Relaxed structures from a DFT study of the etch step SOCl2(g) → Cl (on 1 Ti) + SOCl (on 1 O and 1 Ti) (SOCl2 breaking its S-Cl bond) on bare anatase TiO2(101)

They can include metastable forms, forms that only their symmetry keeps from distorting, and reference structures, such as a clean host or a free molecule. Many lattices were held, and may come from another functional. Learned potentials proposed many of the starting structures, and made any amorphous part.

A slab (2 Cl, 97 O, 1 S and 48 Ti atoms), relaxed in r2SCAN+rVV10 with the first 36 atoms held:
148
Lattice="11.3252 0 0 0 10.2475 0 0 0 30" pbc="T T F"
O 3.773 1.525 6
O 7.548 1.525 6
O 11.323 1.525 6
O 1.885 6.649 6
O 5.661 6.649 6
O 9.436 6.649 6
O 1.886 3.627 6.66
O 5.661 3.627 6.66
O 9.436 3.627 6.66
O 3.773 8.751 6.66
O 7.548 8.751 6.66
O 11.323 8.751 6.66
Ti 3.774 3.12 6.878
Ti 7.549 3.12 6.878
Ti 11.324 3.12 6.878
Ti 1.886 8.243 6.878
Ti 5.661 8.243 6.878
Ti 9.436 8.243 6.878
Ti 3.773 0.345 7.408
Ti 7.548 0.345 7.408
Ti 11.323 0.345 7.408
O 3.773 5.083 7.402
O 7.548 5.083 7.402
O 11.323 5.083 7.402
Ti 1.885 5.469 7.408
Ti 5.66 5.469 7.408
Ti 9.435 5.469 7.408
O 1.886 10.207 7.402
O 5.661 10.207 7.402
O 9.436 10.207 7.402
O 3.773 2.171 8.378
O 7.549 2.171 8.378
O 11.324 2.171 8.378
O 1.886 7.295 8.378
O 5.661 7.295 8.378
O 9.436 7.295 8.378
O 7.547 10.164 9.45
O 11.322 10.165 9.45
O 1.885 5.038 9.454
O 5.66 5.038 9.453
O 9.435 5.039 9.452
O 3.773 10.165 9.45
Ti 3.772 1.67 10.32
Ti 7.547 1.67 10.321
Ti 11.322 1.67 10.321
Ti 1.883 6.788 10.321
Ti 5.659 6.789 10.322
Ti 9.434 6.792 10.322
O 1.884 2.07 10.371
O 5.66 2.07 10.371
O 9.434 2.07 10.371
O 3.771 7.191 10.372
O 7.546 7.191 10.371
O 11.322 7.191 10.371
O 3.772 3.564 10.946
O 7.547 3.564 10.948
O 11.322 3.564 10.948
O 1.884 8.688 10.938
O 5.659 8.688 10.939
O 9.434 8.688 10.94
Ti 1.884 3.948 10.998
Ti 5.659 3.949 10.997
Ti 9.434 3.951 10.993
Ti 3.771 9.072 10.987
Ti 7.546 9.073 10.987
Ti 11.323 9.073 10.987
O 3.771 0.611 11.844
O 7.546 0.608 11.843
O 11.322 0.608 11.843
O 1.882 5.73 11.846
O 5.659 5.73 11.846
O 9.433 5.733 11.845
O 1.887 3.524 12.97
O 5.654 3.523 12.969
O 9.433 3.529 12.963
O 3.769 8.653 12.952
O 7.545 8.651 12.956
O 11.32 8.651 12.955
Ti 3.769 0.193 13.806
Ti 7.545 0.189 13.809
Ti 11.319 0.189 13.808
Ti 1.88 5.305 13.815
Ti 5.657 5.305 13.815
Ti 9.431 5.311 13.816
O 1.882 0.578 13.862
O 5.657 0.577 13.861
O 9.432 0.574 13.859
O 3.769 5.695 13.858
O 7.544 5.694 13.862
O 11.319 5.695 13.861
O 7.546 2.068 14.433
O 11.318 2.068 14.432
O 1.881 7.191 14.43
O 5.657 7.191 14.429
O 9.431 7.191 14.433
O 3.769 2.062 14.466
Ti 1.88 2.464 14.503
Ti 5.659 2.465 14.502
Ti 9.432 2.47 14.486
Ti 3.768 7.587 14.469
Ti 7.542 7.592 14.478
Ti 11.32 7.592 14.477
O 3.77 9.344 15.338
O 7.545 9.344 15.345
O 11.32 9.345 15.344
O 1.883 4.226 15.359
O 5.654 4.226 15.358
O 9.432 4.225 15.356
O 1.839 1.978 16.45
O 5.701 1.978 16.449
O 9.433 1.978 16.431
O 3.77 7.101 16.417
O 7.543 7.096 16.429
O 11.32 7.096 16.429
Ti 1.883 3.806 17.396
Ti 5.651 3.807 17.396
Ti 9.43 3.807 17.398
O 3.768 4.201 17.389
O 7.542 4.197 17.403
O 11.32 4.197 17.404
Ti 3.77 8.945 17.358
Ti 7.548 8.925 17.384
Ti 11.318 8.925 17.383
O 1.878 9.328 17.372
O 5.663 9.327 17.373
O 9.433 9.313 17.373
Ti 9.433 1.028 17.928
Ti 3.768 6.169 17.924
Ti 7.541 6.154 17.932
Ti 11.32 6.154 17.931
Ti 1.863 1.018 17.958
Ti 5.678 1.019 17.957
O 3.771 0.557 18.068
O 7.559 0.518 18.154
O 11.306 0.518 18.154
O 1.884 5.655 18.154
O 5.653 5.654 18.155
O 9.431 5.652 18.154
O 1.908 2.643 18.818
O 5.631 2.643 18.817
O 9.432 2.628 18.804
O -0.001 7.758 18.801
O 3.77 7.776 18.781
O 7.54 7.758 18.801
Cl 2.156 0.039 20.69
Cl 5.388 0.041 20.692
S 3.772 1.435 20.916
O 3.77 1.856 22.282

A slab (2 Cl, 97 O, 1 S and 48 Ti atoms), relaxed in r2SCAN+rVV10 with the first 36 atoms held:
148
Lattice="11.3252 0 0 0 10.2475 0 0 0 30" pbc="T T F"
O 3.773 1.525 6
O 7.548 1.525 6
O 11.323 1.525 6
O 1.885 6.649 6
O 5.661 6.649 6
O 9.436 6.649 6
O 1.886 3.627 6.66
O 5.661 3.627 6.66
O 9.436 3.627 6.66
O 3.773 8.751 6.66
O 7.548 8.751 6.66
O 11.323 8.751 6.66
Ti 3.774 3.12 6.878
Ti 7.549 3.12 6.878
Ti 11.324 3.12 6.878
Ti 1.886 8.243 6.878
Ti 5.661 8.243 6.878
Ti 9.436 8.243 6.878
Ti 3.773 0.345 7.408
Ti 7.548 0.345 7.408
Ti 11.323 0.345 7.408
O 3.773 5.083 7.402
O 7.548 5.083 7.402
O 11.323 5.083 7.402
Ti 1.885 5.469 7.408
Ti 5.66 5.469 7.408
Ti 9.435 5.469 7.408
O 1.886 10.207 7.402
O 5.661 10.207 7.402
O 9.436 10.207 7.402
O 3.773 2.171 8.378
O 7.549 2.171 8.378
O 11.324 2.171 8.378
O 1.886 7.295 8.378
O 5.661 7.295 8.378
O 9.436 7.295 8.378
O 7.549 10.169 9.45
O 11.323 10.17 9.449
O 1.887 5.036 9.468
O 5.66 5.034 9.458
O 9.436 5.038 9.454
O 3.773 10.171 9.451
Ti 0.001 1.674 10.318
Ti 3.766 1.674 10.318
Ti 7.555 1.675 10.318
Ti 1.884 6.759 10.313
Ti 5.658 6.803 10.302
Ti 9.441 6.795 10.321
O 1.887 2.075 10.377
O 5.662 2.077 10.367
O 9.436 2.076 10.371
O 0 7.191 10.372
O 3.775 7.189 10.374
O 7.545 7.191 10.371
O 1.887 8.694 10.928
O 5.66 8.688 10.928
O 9.435 8.69 10.932
O 3.776 3.563 10.965
O 7.548 3.565 10.959
O 11.322 3.565 10.961
Ti 5.66 3.934 10.997
Ti 9.44 3.956 11.001
Ti 0.009 9.071 10.988
Ti 3.762 9.07 10.989
Ti 7.549 9.072 10.986
Ti 1.885 3.937 11.07
O 0.006 0.619 11.84
O 3.776 0.624 11.846
O 7.541 0.618 11.842
O 5.662 5.732 11.842
O 9.436 5.739 11.844
O 1.885 5.74 11.855
O 3.776 8.676 12.944
O 7.546 8.669 12.948
O 11.323 8.673 12.944
O 1.893 3.536 13.006
O 5.658 3.528 13.007
O 9.433 3.542 12.974
Ti 5.657 5.363 13.739
Ti 0.004 0.218 13.798
Ti 3.754 0.223 13.797
Ti 7.564 0.215 13.798
Ti 1.882 5.272 13.814
Ti 9.443 5.331 13.818
O 1.889 0.603 13.887
O 5.662 0.617 13.879
O 9.435 0.607 13.851
O -0.001 5.702 13.869
O 3.777 5.707 13.858
O 7.543 5.712 13.855
O 1.885 7.219 14.395
O 5.659 7.211 14.415
O 9.437 7.211 14.413
O 3.78 2.073 14.523
O 7.549 2.08 14.479
O 11.321 2.084 14.461
Ti 5.663 2.448 14.535
Ti 9.444 2.495 14.507
Ti 0.014 7.607 14.468
Ti 3.753 7.602 14.46
Ti 7.552 7.606 14.469
Ti 1.88 2.448 14.7
O 3.777 9.365 15.319
O 7.554 9.366 15.326
O 11.319 9.367 15.322
O 1.898 4.273 15.391
O 5.658 4.298 15.376
O 9.425 4.263 15.363
O 9.448 2.035 16.445
O 0.016 7.133 16.412
O 3.731 7.141 16.403
O 7.567 7.129 16.422
O 1.844 2.04 16.537
O 5.702 2.089 16.571
Ti 5.649 3.98 17.197
Ti 3.694 9.002 17.32
Ti 7.617 8.969 17.346
O 1.875 9.393 17.343
O 5.669 9.406 17.312
O 9.444 9.352 17.329
Ti 1.877 3.804 17.414
Ti 9.441 3.858 17.409
O 3.785 4.247 17.427
O 7.534 4.248 17.428
O 11.318 4.24 17.424
Ti 0.012 8.985 17.355
Ti 9.45 1.086 17.945
Ti 0.014 6.212 17.93
Ti 3.736 6.236 17.93
Ti 7.562 6.215 17.946
O 3.785 0.604 18.044
Ti 5.661 0.888 17.968
O 7.579 0.557 18.105
O 11.289 0.568 18.13
O 5.654 5.726 18.117
O 9.435 5.708 18.15
O 1.885 5.719 18.156
Ti 1.864 1.017 18.353
O 9.42 2.681 18.815
O 3.778 7.85 18.755
O 7.551 7.83 18.783
O 11.318 7.822 18.773
O 1.916 2.757 18.891
O 5.618 2.779 18.985
Cl 1.937 0.145 20.419
Cl 5.679 0.447 20.497
S 5.299 2.74 20.496
O 6.351 3.361 21.239

A slab (2 Cl, 97 O, 1 S and 48 Ti atoms), relaxed in r2SCAN+rVV10 with the first 36 atoms held:
148
Lattice="11.3252 0 0 0 10.2475 0 0 0 30" pbc="T T F"
O 3.773 1.525 6
O 7.548 1.525 6
O 11.323 1.525 6
O 1.885 6.649 6
O 5.661 6.649 6
O 9.436 6.649 6
O 1.886 3.627 6.66
O 5.661 3.627 6.66
O 9.436 3.627 6.66
O 3.773 8.751 6.66
O 7.548 8.751 6.66
O 11.323 8.751 6.66
Ti 3.774 3.12 6.878
Ti 7.549 3.12 6.878
Ti 11.324 3.12 6.878
Ti 1.886 8.243 6.878
Ti 5.661 8.243 6.878
Ti 9.436 8.243 6.878
Ti 3.773 0.345 7.408
Ti 7.548 0.345 7.408
Ti 11.323 0.345 7.408
O 3.773 5.083 7.402
O 7.548 5.083 7.402
O 11.323 5.083 7.402
Ti 1.885 5.469 7.408
Ti 5.66 5.469 7.408
Ti 9.435 5.469 7.408
O 1.886 10.207 7.402
O 5.661 10.207 7.402
O 9.436 10.207 7.402
O 3.773 2.171 8.378
O 7.549 2.171 8.378
O 11.324 2.171 8.378
O 1.886 7.295 8.378
O 5.661 7.295 8.378
O 9.436 7.295 8.378
O 3.773 10.166 9.449
O 7.549 10.167 9.449
O 11.324 10.166 9.449
O 1.887 5.038 9.451
O 5.661 5.036 9.457
O 9.436 5.039 9.452
Ti 3.775 1.673 10.32
Ti 7.548 1.673 10.32
Ti 11.324 1.671 10.32
Ti 1.886 6.793 10.322
Ti 5.662 6.783 10.321
Ti 9.438 6.792 10.322
O 1.887 2.072 10.37
O 5.661 2.071 10.371
O 9.436 2.072 10.37
O 3.775 7.19 10.372
O 7.548 7.19 10.372
O 11.324 7.192 10.37
O 11.324 3.565 10.949
O 1.887 8.688 10.937
O 5.662 8.688 10.934
O 9.436 8.689 10.937
O 3.774 3.564 10.95
O 7.548 3.564 10.95
Ti 5.661 3.948 11.01
Ti 1.886 3.952 10.993
Ti 9.436 3.952 10.994
Ti 3.775 9.071 10.985
Ti 7.546 9.071 10.985
Ti 11.323 9.074 10.986
O 3.777 0.611 11.843
O 7.545 0.611 11.843
O 11.324 0.61 11.84
O 1.885 5.733 11.844
O 5.661 5.728 11.849
O 9.437 5.733 11.844
O 3.778 8.654 12.949
O 7.545 8.654 12.948
O 1.892 3.53 12.965
O 5.662 3.519 12.986
O 9.432 3.529 12.965
O 11.324 8.655 12.953
Ti -0.001 0.194 13.806
Ti 3.775 0.198 13.8
Ti 7.547 0.2 13.799
Ti 1.885 5.312 13.817
Ti 5.662 5.294 13.82
Ti 9.438 5.313 13.817
O 1.888 0.583 13.855
O 5.661 0.579 13.873
O 9.436 0.584 13.855
O -0.001 5.697 13.861
O 3.775 5.695 13.858
O 7.547 5.694 13.859
O -0.001 2.074 14.428
O 1.886 7.195 14.424
O 5.661 7.191 14.43
O 9.437 7.194 14.423
O 3.775 2.065 14.461
O 7.548 2.065 14.461
Ti 1.885 2.473 14.49
Ti 5.66 2.464 14.545
Ti 9.437 2.472 14.49
Ti 3.777 7.587 14.465
Ti 7.545 7.589 14.464
Ti 11.324 7.597 14.477
O 3.765 9.345 15.333
O 7.557 9.345 15.332
O 11.324 9.352 15.34
O 1.888 4.232 15.357
O 5.661 4.229 15.372
O 9.434 4.233 15.356
O 1.861 1.991 16.434
O 9.462 1.991 16.433
O 3.766 7.101 16.416
O 7.556 7.101 16.415
O 11.323 7.103 16.427
O 5.661 1.979 16.495
Ti 3.775 8.961 17.341
Ti 7.546 8.961 17.339
O 5.661 9.343 17.338
Ti 1.888 3.817 17.403
Ti 5.661 3.799 17.417
Ti 9.433 3.817 17.403
O 3.775 4.21 17.407
O 7.546 4.21 17.406
O 11.323 4.207 17.406
Ti 11.323 8.931 17.387
O 1.881 9.325 17.365
O 9.441 9.325 17.365
Ti 1.875 1.035 17.927
Ti 9.446 1.036 17.926
Ti 3.777 6.173 17.922
Ti 7.544 6.173 17.921
Ti 11.323 6.161 17.929
Ti 5.661 1.026 18.047
O 3.752 0.536 18.111
O 7.57 0.537 18.109
O 11.323 0.519 18.167
O 1.89 5.666 18.154
O 5.661 5.671 18.158
O 9.431 5.666 18.154
O 1.889 2.635 18.806
O 9.431 2.635 18.805
O 5.661 2.662 18.849
O 3.805 7.792 18.785
O 7.516 7.792 18.785
O 11.323 7.762 18.802
O 5.666 10.235 20.088
S 5.665 8.907 20.686
Cl 4.092 8.937 22.039
Cl 7.24 8.931 22.037

A slab (2 Cl, 97 O, 1 S and 48 Ti atoms), relaxed in r2SCAN+rVV10 with the first 36 atoms held:
148
Lattice="11.3252 0 0 0 10.2475 0 0 0 30" pbc="T T F"
O 3.773 1.525 6
O 7.548 1.525 6
O 11.323 1.525 6
O 1.885 6.649 6
O 5.661 6.649 6
O 9.436 6.649 6
O 1.886 3.627 6.66
O 5.661 3.627 6.66
O 9.436 3.627 6.66
O 3.773 8.751 6.66
O 7.548 8.751 6.66
O 11.323 8.751 6.66
Ti 3.774 3.12 6.878
Ti 7.549 3.12 6.878
Ti 11.324 3.12 6.878
Ti 1.886 8.243 6.878
Ti 5.661 8.243 6.878
Ti 9.436 8.243 6.878
Ti 3.773 0.345 7.408
Ti 7.548 0.345 7.408
Ti 11.323 0.345 7.408
O 3.773 5.083 7.402
O 7.548 5.083 7.402
O 11.323 5.083 7.402
Ti 1.885 5.469 7.408
Ti 5.66 5.469 7.408
Ti 9.435 5.469 7.408
O 1.886 10.207 7.402
O 5.661 10.207 7.402
O 9.436 10.207 7.402
O 3.773 2.171 8.378
O 7.549 2.171 8.378
O 11.324 2.171 8.378
O 1.886 7.295 8.378
O 5.661 7.295 8.378
O 9.436 7.295 8.378
O 3.774 10.164 9.449
O 7.548 10.164 9.45
O 11.324 10.165 9.449
O 1.886 5.038 9.451
O 5.662 5.039 9.452
O 9.436 5.037 9.453
Ti 3.774 1.67 10.322
Ti 7.549 1.669 10.322
Ti 11.324 1.67 10.32
Ti 1.888 6.79 10.322
Ti 5.662 6.792 10.323
Ti 9.436 6.788 10.322
O 1.886 2.07 10.37
O 5.661 2.071 10.37
O 9.436 2.069 10.371
O 3.774 7.191 10.37
O 7.549 7.191 10.37
O 11.323 7.191 10.371
O 3.773 3.564 10.947
O 7.549 3.563 10.947
O 11.324 3.564 10.944
O 1.886 8.688 10.937
O 5.662 8.687 10.94
O 9.436 8.688 10.938
Ti 1.886 3.95 10.994
Ti 9.436 3.947 10.998
Ti 5.661 3.951 10.993
Ti 3.773 9.073 10.987
Ti 7.549 9.073 10.988
Ti 11.322 9.071 10.986
O 3.773 0.607 11.842
O 7.549 0.607 11.843
O 11.324 0.611 11.843
O 1.888 5.73 11.843
O 5.661 5.732 11.845
O 9.434 5.728 11.845
O 11.324 8.653 12.948
O 1.88 3.524 12.966
O 5.664 3.529 12.962
O 9.441 3.519 12.97
O 3.774 8.65 12.956
O 7.548 8.65 12.956
Ti 3.774 0.186 13.811
Ti 7.547 0.188 13.811
Ti 11.324 0.193 13.804
Ti 1.888 5.305 13.815
Ti 5.663 5.309 13.816
Ti 9.435 5.301 13.814
O 1.886 0.577 13.859
O 5.661 0.572 13.861
O 9.438 0.577 13.862
O 3.774 5.694 13.861
O 7.549 5.692 13.864
O 11.323 5.692 13.854
O 3.776 2.069 14.423
O 7.546 2.066 14.434
O 1.887 7.19 14.426
O 5.661 7.19 14.433
O 9.435 7.189 14.425
O 0 2.06 14.471
Ti 1.888 2.466 14.496
Ti 5.659 2.469 14.486
Ti 9.433 2.461 14.509
Ti 3.773 7.591 14.479
Ti 7.55 7.593 14.478
Ti 11.322 7.584 14.463
O 3.773 9.344 15.346
O 7.55 9.344 15.346
O 11.322 9.34 15.333
O 1.884 4.226 15.356
O 5.658 4.222 15.356
O 9.437 4.224 15.357
O 1.949 1.981 16.442
O 5.652 1.973 16.434
O 3.772 7.093 16.43
O 7.55 7.096 16.427
O 11.322 7.099 16.41
O 9.382 1.973 16.455
Ti 11.322 8.943 17.346
Ti 1.879 3.802 17.398
Ti 5.66 3.801 17.4
Ti 9.438 3.804 17.393
O 3.77 4.19 17.409
O 7.547 4.192 17.401
O 11.322 4.198 17.382
Ti 3.775 8.919 17.393
Ti 7.546 8.922 17.392
O 1.893 9.316 17.378
O 5.66 9.311 17.375
O 9.43 9.326 17.379
Ti 1.903 1.02 17.941
Ti 5.656 1.022 17.932
Ti 3.77 6.147 17.929
Ti 7.549 6.149 17.926
Ti 11.321 6.167 17.918
O 0.007 0.564 18.019
Ti 9.412 1.015 17.972
O 9.437 5.652 18.149
O 3.783 0.507 18.175
O 7.532 0.516 18.162
O 1.88 5.65 18.153
O 5.659 5.645 18.152
O 1.848 2.629 18.814
O 5.661 2.623 18.808
O 9.461 2.652 18.817
O 3.769 7.747 18.806
O 7.545 7.749 18.801
O 11.32 7.772 18.773
O 9.8 0.271 20.269
Cl 1.334 10.166 20.763
S 10.868 1.056 20.864
Cl 10.582 0.907 22.895

A slab (2 Cl, 97 O, 1 S and 48 Ti atoms), relaxed in r2SCAN+rVV10 with the first 36 atoms held:
148
Lattice="11.3252 0 0 0 10.2475 0 0 0 30" pbc="T T F"
O 3.773 1.525 6
O 7.548 1.525 6
O 11.323 1.525 6
O 1.885 6.649 6
O 5.661 6.649 6
O 9.436 6.649 6
O 1.886 3.627 6.66
O 5.661 3.627 6.66
O 9.436 3.627 6.66
O 3.773 8.751 6.66
O 7.548 8.751 6.66
O 11.323 8.751 6.66
Ti 3.774 3.12 6.878
Ti 7.549 3.12 6.878
Ti 11.324 3.12 6.878
Ti 1.886 8.243 6.878
Ti 5.661 8.243 6.878
Ti 9.436 8.243 6.878
Ti 3.773 0.345 7.408
Ti 7.548 0.345 7.408
Ti 11.323 0.345 7.408
O 3.773 5.083 7.402
O 7.548 5.083 7.402
O 11.323 5.083 7.402
Ti 1.885 5.469 7.408
Ti 5.66 5.469 7.408
Ti 9.435 5.469 7.408
O 1.886 10.207 7.402
O 5.661 10.207 7.402
O 9.436 10.207 7.402
O 3.773 2.171 8.378
O 7.549 2.171 8.378
O 11.324 2.171 8.378
O 1.886 7.295 8.378
O 5.661 7.295 8.378
O 9.436 7.295 8.378
O 3.773 10.165 9.448
O 7.549 10.165 9.449
O 1.885 5.039 9.451
O 5.662 5.039 9.451
O 9.437 5.036 9.456
O -0.001 10.165 9.45
Ti 3.774 1.672 10.321
Ti 7.55 1.672 10.32
Ti 11.324 1.67 10.321
Ti 1.887 6.793 10.322
Ti 5.661 6.793 10.322
Ti 9.439 6.784 10.322
O 1.886 2.071 10.37
O 5.662 2.071 10.37
O 9.437 2.07 10.371
O 3.774 7.192 10.37
O 7.55 7.19 10.371
O 11.324 7.191 10.372
O 3.774 3.565 10.946
O 7.55 3.564 10.948
O 11.324 3.564 10.949
O 1.886 8.688 10.938
O 5.662 8.688 10.938
O 9.437 8.688 10.935
Ti 9.437 3.947 11.008
Ti 1.885 3.951 10.992
Ti 5.662 3.952 10.991
Ti 3.773 9.074 10.986
Ti 7.551 9.07 10.984
Ti 11.321 9.073 10.989
O 3.775 0.609 11.84
O 7.553 0.61 11.843
O 11.322 0.61 11.844
O 1.888 5.732 11.844
O 5.661 5.732 11.844
O 9.437 5.728 11.848
O 7.553 8.651 12.949
O 1.883 3.528 12.963
O 5.667 3.529 12.962
O 9.439 3.518 12.982
O 3.774 8.653 12.955
O 11.322 8.653 12.953
Ti -0.001 0.192 13.809
Ti 3.774 0.19 13.808
Ti 7.551 0.198 13.799
Ti 1.888 5.311 13.816
Ti 5.663 5.312 13.816
Ti 9.44 5.294 13.819
O 1.888 0.581 13.854
O 5.664 0.579 13.855
O 9.439 0.576 13.871
O -0.001 5.694 13.861
O 3.775 5.697 13.86
O 7.551 5.694 13.858
O 3.777 2.072 14.43
O 1.888 7.193 14.428
O 5.662 7.192 14.426
O 9.438 7.191 14.432
O 0.001 2.064 14.46
O 7.551 2.064 14.452
Ti 1.887 2.471 14.487
Ti 5.66 2.471 14.485
Ti 9.438 2.46 14.536
Ti 3.774 7.594 14.477
Ti 7.553 7.588 14.464
Ti 11.322 7.59 14.474
O 0.01 9.345 15.34
O 3.774 9.349 15.343
O 7.544 9.344 15.335
O 1.887 4.229 15.355
O 5.664 4.228 15.354
O 9.438 4.226 15.367
O 1.912 1.983 16.432
O 5.652 1.983 16.431
O 0.001 7.101 16.421
O 3.776 7.1 16.427
O 7.545 7.099 16.417
O 9.432 1.972 16.485
Ti 7.556 8.945 17.341
O 9.435 9.343 17.348
Ti 1.886 3.81 17.4
Ti 5.667 3.812 17.401
Ti 9.437 3.797 17.409
O 0.001 4.198 17.402
O 3.778 4.201 17.4
O 7.55 4.205 17.401
Ti 3.776 8.926 17.389
Ti 11.321 8.942 17.373
O 1.893 9.318 17.38
O 5.662 9.322 17.367
Ti 1.898 1.03 17.927
Ti 5.651 1.03 17.924
Ti 3.776 6.154 17.927
Ti 7.556 6.166 17.924
Ti 11.321 6.163 17.925
Ti 9.455 1.025 18.036
O 0.02 0.537 18.118
O 3.779 0.516 18.167
O 7.528 0.519 18.161
O 1.887 5.656 18.152
O 5.667 5.658 18.156
O 9.438 5.661 18.15
O 1.889 2.63 18.805
O 5.665 2.629 18.805
O 9.434 2.664 18.841
O 3.783 7.755 18.802
O 7.578 7.781 18.787
O 11.309 7.769 18.789
O 9.45 0.083 20.129
S 8.216 9.923 20.793
Cl 7.503 1.36 21.768
Cl 8.847 8.823 22.413
